Relaxed structures: amorphous Si72Sr28 oxide

A learned potential made each cell by melting and quenching, and DFT then relaxed it at 0 K.

A cell of the glass, with its volume free (O62Si26Sr10), relaxed in r2SCAN+rVV10:
98
Lattice="11.3516 0 0 0 11.3516 0 0 0 11.3516" pbc="T T T"
O 8.829 0.244 0.118
Sr 6.908 1.636 0.4
O 3.385 4.156 0.434
O 4.948 8.533 0.428
O 2.625 6.684 0.471
Si 3.479 2.518 0.597
O 1.896 2.058 0.652
O 0.187 0.04 0.904
O 8.396 3.648 1.046
O 7.5 8.543 1.049
Sr 8.165 6.194 1.087
O 10.678 2.39 1.232
O 0.874 4.792 1.176
Si 2.4 5.224 1.244
O 6.113 10.834 1.275
O 0.137 8.414 1.354
Si 6.12 9.249 1.401
Si 0.653 1.48 1.501
O 4.501 2.223 1.795
Si 9.337 2.927 2.135
Sr 2.901 8.133 2.53
O 10.033 6.533 2.561
O 8.438 1.576 2.703
O 2.87 5.517 2.756
Si 10.797 7.903 2.782
O 6.462 6.264 2.912
O 5.552 8.842 2.886
O 1.164 1.412 3.028
O 9.719 9.051 3.266
O 3.234 10.417 3.341
Sr 5.291 0.453 3.351
O 9.896 3.577 3.443
Sr 4.933 4.405 3.443
Sr 0.289 5.046 3.736
Si 6.141 7.57 3.746
O 0.707 7.782 3.797
Si 8.824 0.878 4.121
O 10.385 0.47 4.172
O 7.986 10.801 4.21
Si 8.625 9.3 4.403
Si 0.524 0.985 4.454
O 5.956 2.438 4.539
O 4.75 7.275 4.602
O 7.413 8.225 4.563
Si 2.83 10.548 4.858
O 1.284 11.026 5.088
O 0.683 2.317 5.383
O 8.548 1.642 5.5
O 3.758 0.32 5.595
O 3.044 9.112 5.642
O 9.49 9.219 5.827
O 4.835 4.352 5.924
Si 5.777 3.06 6.013
Si 3.952 7.732 5.953
O 0.071 5.786 6.233
Sr 0.742 8.01 6.21
O 9.586 3.966 6.386
O 2.853 6.735 6.473
Si 8.583 2.746 6.669
O 7.163 3.447 6.814
O 5.656 10.65 6.923
Si 4.541 0.519 7.016
Si 1.043 2.314 7.004
O 5.165 8.058 6.971
O 5.252 1.928 7.07
Si 10.69 4.792 7.209
O 2.561 2.459 7.298
Si 9.124 9.268 7.398
O 0.199 0.975 7.451
Sr 3.27 4.694 7.705
O 7.561 9.081 7.665
Si 5.952 9.258 7.664
O 0.322 3.601 7.815
O 9.11 1.944 8.02
O 9.932 8.049 8.133
O 9.565 10.673 8.07
Si 10.22 0.798 8.333
O 3.746 0.247 8.383
O 10.054 5.451 8.601
Si 9.463 6.858 9.243
O 5.614 9.163 9.247
O 1.778 5.703 9.5
O 7.988 6.979 9.742
O 3.564 7.772 9.653
Si 4.453 0.418 9.859
O 6.045 0.392 9.859
O 10.748 0.891 9.867
Si 2.252 7.012 10.254
O 1.222 8.291 10.294
Si 4.399 8.985 10.324
Sr 7.76 9.754 10.343
Sr 0.086 4.014 10.481
O 3.994 1.835 10.56
O 10.371 7.039 10.642
O 3.74 10.446 10.576
O 10.374 9.696 10.668
Si 11.198 8.371 11.124
Si 10.339 11.289 11.158

A cell of the glass, with its volume free (O62Si26Sr10), relaxed in r2SCAN+rVV10:
98
Lattice="11.6149 0 0 0 11.6149 0 0 0 11.6149" pbc="T T T"
Sr 4.473 6.45 0.225
O 5.682 2.069 0.626
Si 6.609 0.75 0.722
O 3.004 8.164 0.695
O 10.583 8.785 0.848
O 5.67 11.07 0.82
Sr 1.978 3.715 1.079
O 9.049 4.944 1.2
O 6.109 8.518 1.248
Si 7.21 7.302 1.411
O 1.934 10.522 1.469
O 1.252 1.463 1.749
Sr 10.464 1.741 1.918
Si 2.627 9.07 1.933
Si 5.558 9.855 1.885
O 6.422 6.082 1.995
O 7.506 0.937 2.124
O 11.366 3.972 2.052
Si 10.112 8.022 2.112
O 3.828 5.153 2.17
O 8.497 7.809 2.22
Si 10.252 5.041 2.337
Si 1.369 0.048 2.446
O 10.827 6.562 2.402
O 4.109 9.726 2.539
Sr 6.165 3.808 2.604
O 11.441 11.253 2.956
O 1.811 8.522 3.169
O 6.512 10.337 3.154
Si 7.564 11.547 3.419
O 10.471 8.779 3.542
O 4.638 2.025 3.729
Si 3.717 5.375 3.745
O 9.02 10.976 3.657
O 9.472 4.837 3.771
O 2.137 0.109 3.918
Si 10.498 10.35 3.897
O 2.127 4.901 4.04
O 9.822 2.213 4.209
O 3.909 6.83 4.444
O 4.744 4.364 4.519
Sr 0.72 7.197 4.612
Sr 4.503 11.073 4.63
O 6.945 0.673 4.719
O 7.591 3.348 4.85
Si 9.267 3.564 4.773
O 1.186 2.427 4.851
Si 4.299 2.769 5.122
Si 1.917 1.022 5.262
Si 1.706 3.909 5.271
O 10.856 10.297 5.468
Si 6.995 2.033 5.608
O 3.403 1.314 5.83
O 4.029 9.174 5.768
Si 4.095 7.625 5.871
O 0.562 4.761 5.98
O 3.09 3.646 6.074
O 5.559 2.473 6.21
O 9.652 4.133 6.319
O 1.168 0.186 6.41
O 10.514 6.709 6.389
O 5.451 7.131 6.676
Si 10.833 5.212 6.795
O 2.793 7.022 6.779
Si 11.364 11.129 6.815
O 7.928 1.725 6.87
O 10.351 0.769 7.007
Sr 9.341 8.658 7.297
Si 8.867 0.608 7.657
O 8.299 10.769 7.67
O 5.735 4.819 7.978
O 11.323 10.088 8.008
Si 5.639 6.391 8.106
Sr 7.827 3.719 8.304
Si 2.741 6.503 8.313
Sr 4.067 3.133 8.359
O 2.311 4.894 8.437
O 11.2 4.987 8.376
O 7.005 6.937 8.85
O 4.232 6.759 8.983
O 8.974 1.471 9.06
O 1.401 6.926 9.171
Si 0.896 5.293 9.337
O 6.085 2.559 9.607
O 9.369 7.891 9.565
Si 8.216 6.908 9.996
O 8.706 5.282 10.121
Sr 11.08 9.734 10.466
Si 9.074 1.27 10.659
O 0.882 4.653 10.754
Si 5.644 3.187 10.997
O 4.232 3.933 10.995
O 7.656 0.618 11.147
O 10.287 0.449 11.238
O 9.089 2.847 11.238
O 7.513 7.113 11.426
Si 8.466 4.341 11.451
O 6.846 4.199 11.584

A cell of the glass, with its volume free (O62Si26Sr10), relaxed in r2SCAN+rVV10:
98
Lattice="11.1711 0 0 0 11.1711 0 0 0 11.1711" pbc="T T T"
O 9.685 8.982 0.011
O 1.536 3.979 0.275
Si 9.862 2.83 0.417
Sr 4.354 3.402 0.501
O 1.155 7.947 0.51
O 8.034 7.019 0.592
O 8.314 3.228 0.722
Si 2.52 0.025 0.839
O 3.645 1.112 0.782
O 2.907 6.084 0.819
Sr 5.642 10.8 1.237
O 5.685 8.35 1.277
O 1.109 0.565 1.415
Si 1.835 5 1.46
Si 9.533 9.405 1.599
Si 7.062 7.803 1.774
O 3.009 9.934 1.776
O 10.459 2.424 1.888
Si 0.713 7.577 2.025
O 7.999 9.208 2.034
O 9.902 10.936 1.964
O 0.596 5.925 2.068
Si 10.992 0.927 2.282
O 10.511 8.342 2.369
O 2.584 4.123 2.549
O 5.207 4.03 2.912
Sr 8.839 5.173 2.855
O 7.195 6.83 3.038
O 1.824 8.025 3.14
Si 2.767 9.355 3.268
Si 3.815 4.38 3.61
O 5.085 0.522 3.751
O 0.068 1.008 3.896
O 4.251 9.118 3.886
O 2.039 10.545 4.09
O 3.627 5.765 4.364
O 10.316 6.23 4.469
O 3.515 3.108 4.663
Si 4.966 10.418 4.674
Sr 5.973 2.639 4.797
Sr 5.562 7.115 4.909
Si 1.096 0.317 4.955
O 6.505 9.872 4.984
O 8.185 4.068 5.218
O 0.923 3.854 5.25
O 9.842 8.681 5.339
Sr 1.525 6.343 5.395
Si 9.615 7.099 5.584
Si 2.235 3.067 5.668
O 8.828 11.008 5.749
O 8.032 6.711 5.798
O 1.823 1.454 5.872
O 2.307 8.461 5.994
O 4.207 10.387 6.123
O 0.254 10.694 6.106
Si 7.241 10.808 6.108
Si 7.644 5.156 6.3
Si 9.979 9.987 6.262
O 6.599 1.048 6.43
Sr 10.145 3.133 6.46
O 6.08 5.097 6.541
Si 3.532 9.002 6.843
O 2.797 3.731 7.033
O 10.351 6.801 7.048
O 4.659 7.9 7.164
O 7.136 9.895 7.471
O 8.542 5.053 7.699
O 9.727 9.589 7.834
O 10.143 1.333 8.054
O 2.952 9.748 8.235
Si 9.866 5.845 8.284
Sr 1.334 0.541 8.489
O 10.954 4.685 8.472
O 3.49 1.712 8.565
Si 2.99 3.233 8.585
Si 8.279 9.735 8.59
Sr 5.628 0.772 8.76
Sr 5.34 6.05 8.792
O 1.434 3.091 9.179
Si 9.16 1.331 9.295
O 8.064 2.542 9.307
O 3.802 4.324 9.398
O 7.838 8.455 9.461
O 8.285 11.109 9.456
O 9.639 6.666 9.659
Si 3.436 9.531 9.784
O 1.308 5.965 9.904
Si 0.698 4.379 9.955
O 3.228 7.905 10.045
O 4.873 10.089 10.109
O 6.434 4.453 10.399
O 2.25 10.445 10.548
Si 7.186 3.087 10.64
Si 8.821 7.733 10.55
O 10.019 1.48 10.688
O 10.439 4.103 10.807
Si 2.168 6.983 10.825
O 6.221 1.845 11.012

A cell of the glass, with its volume free (O62Si26Sr10), relaxed in r2SCAN+rVV10:
98
Lattice="11.2884 0 0 0 11.2884 0 0 0 11.2884" pbc="T T T"
Si 10.447 9.932 0.107
O 3.543 2.578 0.164
O 0.485 6.155 0.185
O 0.398 8.869 0.191
O 4.997 9.601 0.239
O 5.075 6.923 0.619
O 9.148 9.199 0.745
O 7.095 10.991 0.725
O 9.707 4.82 0.905
O 3.072 5.217 0.865
Sr 2.524 10.208 0.932
O 10.118 2.291 0.984
O 10.871 11.173 1.018
O 1.495 1.581 1.259
Si 5.368 8.364 1.273
Si 11.01 5.548 1.511
Si 11.222 1.349 1.646
Si 3.055 1.953 1.612
Si 7.932 9.869 1.575
O 6.898 8.565 1.775
O 3.941 0.712 2.033
O 0.822 4.398 1.981
Si 2.395 4.635 2.206
O 4.327 8.51 2.526
O 3.084 3.23 2.622
O 10.848 6.614 2.654
O 6.768 2.864 2.886
O 8.312 10.52 2.947
O 1.401 10.576 2.858
Sr 6.157 0.675 3.137
O 11.095 1.593 3.275
O 2.733 5.722 3.385
O 5.304 4.986 3.576
Sr 8.947 7.612 3.676
Si 6.579 4.005 3.931
O 7.822 5.075 4.188
Si 4.072 8.493 4.155
Si 1.257 9.862 4.24
Si 4.034 5.521 4.365
O 2.503 8.738 4.362
Si 11.186 2.651 4.496
O 11.161 9.088 4.545
O 9.829 3.48 4.569
O 1.163 3.676 4.647
O 5.128 9.518 4.779
O 4.352 7.035 4.891
Sr 0.839 6.792 5.019
Sr 9.418 10.859 5.112
Si 9.092 4.792 5.214
O 7.806 8.965 5.212
O 6.275 3.386 5.449
O 9.924 6.11 5.353
O 1.593 10.901 5.488
O 6.704 0.063 5.565
O 3.512 4.563 5.561
Si 6.516 9.747 5.707
O 11.284 1.674 5.839
Si 2.186 3.67 5.964
O 2.611 2.06 6.062
Si 1.405 0.945 6.33
O 8.49 4.241 6.632
Sr 5.126 1.399 6.948
Si 6.875 3.965 6.893
O 2.01 7.715 7.007
O 1.486 4.266 7.23
O 6.12 9.156 7.191
O 6.037 5.187 7.454
O 9.4 11.224 7.526
Sr 4.477 7.027 7.678
O 11.004 9.082 7.659
O 3.8 10.98 7.763
O 1.296 0.639 7.914
O 6.894 2.748 7.949
Si 1.128 8.413 8.114
Si 9.748 9.897 8.335
Sr 9.295 2.272 8.409
O 8.53 8.82 8.417
Si 6.914 8.848 8.62
Si 2.497 11.022 8.624
O 4.031 2.627 8.938
O 1.905 9.562 9.019
O 0.795 7.304 9.291
O 6.213 7.603 9.274
O 6.691 10.237 9.498
Sr 1.771 4.161 9.557
Sr 6.124 4.287 9.807
O 3.852 5.757 9.77
O 10.183 10.341 9.872
O 10.832 3.45 10.045
O 2.753 0.466 10.098
Si 3.918 1.644 10.17
O 5.292 0.857 10.546
O 8.265 3.289 10.505
Si 5.999 10.742 10.829
Si 1.03 7.513 10.86
Si 9.695 3.481 11.205
Si 3.693 6.388 11.214
O 2.625 7.66 11.262

A cell of the glass, with its volume free (O62Si26Sr10), relaxed in r2SCAN+rVV10:
98
Lattice="11.3682 0 0 0 11.3682 0 0 0 11.3682" pbc="T T T"
O 2.921 6.685 0.145
Si 1 3.012 0.173
O 6.791 9.304 0.169
Si 3.808 0.023 0.435
Si 5.686 2.307 0.373
Si 10.68 9.077 0.439
O 4.217 9.848 0.547
Sr 8.845 3.451 0.6
O 10.489 10.667 0.657
O 0.303 1.667 0.823
O 0.811 8.648 0.871
Si 5.531 9.04 1.078
O 6.966 1.87 1.186
O 4.574 3.133 1.222
O 9.429 8.371 1.175
O 1.966 3.714 1.282
Si 9.313 6.722 1.405
Sr 7.988 11.097 1.37
O 10.789 6.088 1.456
Si 3.572 6.839 1.646
O 4.998 7.575 1.55
O 3.557 0.674 1.908
Si 3.403 3.842 2.03
O 3.806 5.382 2.254
Si 1.339 8.718 2.413
O 5.881 9.823 2.512
O 2.467 7.581 2.583
O 8.539 6.35 2.74
O 1.972 10.149 2.741
O 9.404 3.121 2.878
Si 2.897 11.365 3.205
O 11.358 8.53 3.271
O 3.237 3.317 3.554
Sr 10.57 5.032 3.735
O 8.658 0.697 3.809
O 1.997 1.049 4.039
Si 8.683 2.362 4.116
Si 5.425 9.928 4.073
O 4.064 10.855 4.226
O 9.103 9.558 4.381
O 7.267 2.877 4.573
Si 10.691 9.152 4.636
Si 2.363 2.53 4.672
O 5.034 8.51 4.698
O 6.68 10.62 4.768
O 0.91 3.264 4.972
Sr 7.976 7.089 5.025
Si 8.277 10.927 4.956
O 9.779 2.549 5.374
O 0.231 10.175 5.368
O 5.749 6.159 5.537
O 10.581 7.708 5.503
Sr 5.418 3.823 5.572
O 3.267 2.322 5.952
Si 11.195 2.669 6.111
O 9.261 5.383 6.117
Si 5.345 7.608 6.076
Sr 2.084 11.116 6.403
O 8.561 11.279 6.444
O 2.57 5.418 6.74
O 6.59 8.306 6.805
O 0.357 1.392 6.867
O 1.5 7.991 6.933
O 4.008 7.722 7.011
Si 11.272 7.773 6.983
O 11.005 3.796 7.323
Si 2.666 6.868 7.34
Si 10.052 5.118 7.457
O 11.064 6.385 7.818
O 10.469 8.927 7.785
Sr 2.82 3.387 8.04
O 5.314 3.713 8.033
Sr 9.63 0.818 8.202
O 2.657 0.727 8.466
O 9.249 5.023 8.909
O 2.525 6.775 9.014
Sr 6.388 9.244 9.018
O 8.514 7.575 9.11
Si 9.542 8.868 9.113
Si 5.663 4.391 9.418
O 6.793 5.573 9.442
O 8.735 10.189 9.353
Si 8.282 6.078 9.712
O 0.243 0.455 9.84
Si 1.864 0.85 9.804
O 4.279 5.097 9.974
O 4.871 7.773 9.976
Si 3.787 6.67 10.083
O 1.956 2.438 10.309
O 10.67 8.532 10.275
O 6.192 3.312 10.544
Sr 0.536 6.25 10.644
O 9.332 1.325 10.883
O 11.273 3.982 10.953
O 2.417 11.313 11.018
O 4.909 0.988 11.093
Si 10.749 0.718 11.233
O 8.655 6.077 11.313

A cell of the glass, with its volume free (O63Si26Sr11), relaxed in r2SCAN+rVV10:
100
Lattice="11.246 0 0 0 11.246 0 0 0 11.246" pbc="T T T"
Sr 7.65 7.384 0.113
O 9.021 10.776 0.168
O 6.265 2.112 0.325
Si 4.771 1.505 0.363
O 7.194 4.537 0.564
O 4.939 11.189 0.643
O 3.107 4.627 0.76
Si 5.652 9.727 0.917
O 9.886 2.709 1.11
Sr 3.25 7.179 1.529
O 3.782 2.068 1.562
O 7.232 9.784 1.617
Si 8.758 10.431 1.754
Si 3.661 3.716 1.914
O 5.933 6.402 1.928
Si 6.451 4.911 2.008
O 4.741 9.074 2.045
O 1.449 9.122 2.147
O 9.942 9.424 2.217
O 5.231 3.896 2.323
O 10.359 5.032 2.297
O 8.541 7.021 2.311
Si 10.479 3.428 2.425
Sr 2.838 11.043 2.473
O 0.743 2.91 2.599
O 8.766 0.349 2.873
Si 0.09 8.902 2.921
Si 9.767 6.358 3.029
O 7.494 4.353 3.145
O 11.044 7.329 3.284
O 2.998 3.847 3.387
Sr 6.633 8.244 3.512
O 9.604 2.944 3.702
O 2.691 6.726 3.804
O 4.809 0.015 3.95
Si 1.632 3.133 3.984
Si 8.082 3.206 4.123
O 7.255 1.817 4.291
O 0.251 9.64 4.397
Si 8.25 0.372 4.48
O 2.147 1.715 4.527
O 9.367 5.982 4.609
Sr 4.688 2.293 4.687
O 4.448 8.612 4.747
O 7.563 10.198 4.773
Si 3.302 7.452 5.03
O 0.838 3.967 5.082
Si 4.344 10.234 5.054
O 2.703 10.445 5.063
O 6.726 6.307 5.223
Si 1.382 9.652 5.544
O 8 3.966 5.593
Si 8.161 5.596 5.611
O 9.19 0.853 5.707
O 2.05 8.169 5.917
Sr 0.398 6.173 5.987
O 4.093 6.446 6.058
Sr 0.403 1.855 6.531
Si 5.654 6.471 6.513
O 5.056 10.36 6.487
O 0.761 10.457 6.824
O 5.35 1.788 6.894
O 8.626 6.164 7.032
O 10.527 8.328 7.015
Sr 8.024 9.447 7.185
O 5.888 5.032 7.285
O 6.068 7.748 7.346
Sr 7.888 2.217 7.503
Si 5.403 0.334 7.552
O 10.073 3.341 7.788
Si 11.213 9.437 7.898
O 0.927 5.005 8.136
O 6.85 0.06 8.184
O 2.14 1.887 8.397
Si 8.644 6.524 8.632
O 4.157 11.207 8.589
Si 10.807 4.415 8.726
O 10.161 10.379 8.8
Si 5.886 5.152 8.921
O 1.21 9.003 8.858
Sr 4.387 8.449 9.014
O 8.629 8.013 9.138
O 9.85 5.647 9.234
Si 3.014 0.905 9.274
O 7.282 5.884 9.332
O 4.556 5.836 9.441
O 6.177 3.621 9.472
Sr 2.656 4.153 9.623
O 8.507 2.773 10.213
O 11.117 3.679 10.204
O 2.222 11.11 10.249
O 10.631 1.16 10.297
O 3.918 1.884 10.284
Si 1.624 9.575 10.347
Si 10.282 10.827 10.388
Si 10.06 2.589 10.767
Si 7.07 3.278 10.796
O 5.854 8.896 10.821
O 2.715 8.565 10.864
O 0.174 9.887 11.046
